Relaxed structures: I4/mmm In(101) on P63/mmc Cd(0001)

7 cells of In(101) on 9 of Cd(0001), with [12-1] along [11-20]; the film is strained by +2.2% and +1.6% in the plane and −3.1% along its normal. The learned potential PET-MAD placed the film on the substrate, for up to three pairs of terminations. DFT then relaxed up to 6 Å on each side of the interface, with the rest of the substrate held and the rest of the film rigid, and the same atoms of each slab alone.

The interface (Cd45In35), relaxed in r2SCAN+rVV10:
80
Lattice="8.9427 0 0 -4.4714 7.7446 0 0 0 38.4" pbc="T T F"
Cd 1.486 0.86 7.13
Cd 4.467 0.86 7.13
Cd 7.448 0.86 7.13
Cd -0.005 3.441 7.13
Cd 2.976 3.441 7.13
Cd 5.957 3.441 7.13
Cd -1.495 6.023 7.13
Cd 1.486 6.023 7.13
Cd 4.467 6.023 7.13
Cd -0.003 1.722 9.942
Cd 2.978 1.722 9.942
Cd 5.959 1.722 9.942
Cd -1.493 4.304 9.942
Cd 1.488 4.304 9.942
Cd 4.468 4.304 9.942
Cd -2.984 6.885 9.942
Cd -0.003 6.885 9.942
Cd 2.978 6.885 9.942
Cd 1.49 0.861 12.665
Cd 4.471 0.861 12.665
Cd 7.452 0.861 12.665
Cd 0 3.442 12.665
Cd 2.981 3.442 12.665
Cd 5.962 3.442 12.665
Cd -1.49 6.024 12.665
Cd 1.49 6.024 12.665
Cd 4.471 6.024 12.665
Cd 0.026 1.719 15.413
Cd 5.976 1.716 15.424
Cd -1.469 4.297 15.403
Cd 1.511 4.302 15.443
Cd 4.49 4.291 15.43
Cd -2.964 6.875 15.41
Cd 0.011 6.886 15.423
Cd 2.996 6.878 15.406
Cd 2.999 1.718 15.471
Cd 7.46 0.862 18.12
Cd 4.469 6.015 18.15
Cd 1.485 0.865 18.206
Cd 4.479 0.867 18.25
Cd 5.968 3.435 18.186
Cd 0.005 3.451 18.243
Cd -1.493 6.034 18.225
Cd 1.496 6.031 18.193
Cd 2.985 3.441 18.272
In -1.83 4.242 21.05
In 7.699 0.966 21.134
In 4.483 2.229 21.083
In 1.308 3.178 21.105
In 3.694 5.411 21.089
In 0.574 6.737 21.091
In -2.597 7.53 21.097
In 2.26 1.754 23.742
In 1.564 5.162 23.731
In -1.569 6.185 23.725
In 5.448 0.821 23.789
In -0.9 2.912 23.757
In 4.798 4.113 23.784
In 4.158 7.364 23.803
In 3.427 0.705 26.45
In 0.233 1.811 26.45
In 5.982 2.918 26.45
In 2.788 4.024 26.45
In -0.406 5.13 26.45
In -3.6 6.237 26.45
In 2.149 7.343 26.45
In 1.501 0.341 28.998
In 7.249 1.447 28.998
In 4.056 2.554 28.998
In 0.862 3.66 28.998
In -2.332 4.766 28.998
In 3.417 5.873 28.998
In 0.223 6.979 28.998
In 5.329 1.093 31.645
In 2.135 2.2 31.645
In -1.059 3.306 31.645
In 4.69 4.413 31.645
In 1.496 5.519 31.645
In -1.698 6.625 31.645
In 4.051 7.732 31.645

The strained slab of I4/mmm In(101) alone (In35), relaxed in r2SCAN+rVV10:
35
Lattice="8.9427 0 0 -4.4714 7.7446 0 0 0 24" pbc="T T F"
In 7.855 0.783 6.73
In 4.662 1.89 6.732
In 1.468 2.995 6.732
In -1.726 4.103 6.732
In 4.022 5.208 6.731
In 0.829 6.315 6.731
In -2.365 7.421 6.732
In 5.766 0.576 9.383
In 2.572 1.681 9.383
In -0.622 2.787 9.383
In 5.127 3.896 9.383
In 1.933 5.001 9.383
In -1.26 6.107 9.383
In 4.488 7.214 9.382
In 3.771 0.321 11.998
In 0.577 1.427 11.998
In 6.325 2.534 11.998
In 3.132 3.64 11.998
In -0.062 4.746 11.998
In -3.256 5.853 11.998
In 2.493 6.959 11.998
In 7.593 1.063 14.546
In 4.399 2.17 14.546
In 1.205 3.276 14.546
In -1.988 4.382 14.546
In 3.76 5.489 14.546
In 0.567 6.595 14.546
In -2.627 7.701 14.546
In 5.672 0.709 17.193
In 2.478 1.816 17.193
In -0.715 2.922 17.193
In 5.034 4.029 17.193
In 1.84 5.135 17.193
In -1.354 6.241 17.193
In 4.395 7.348 17.193
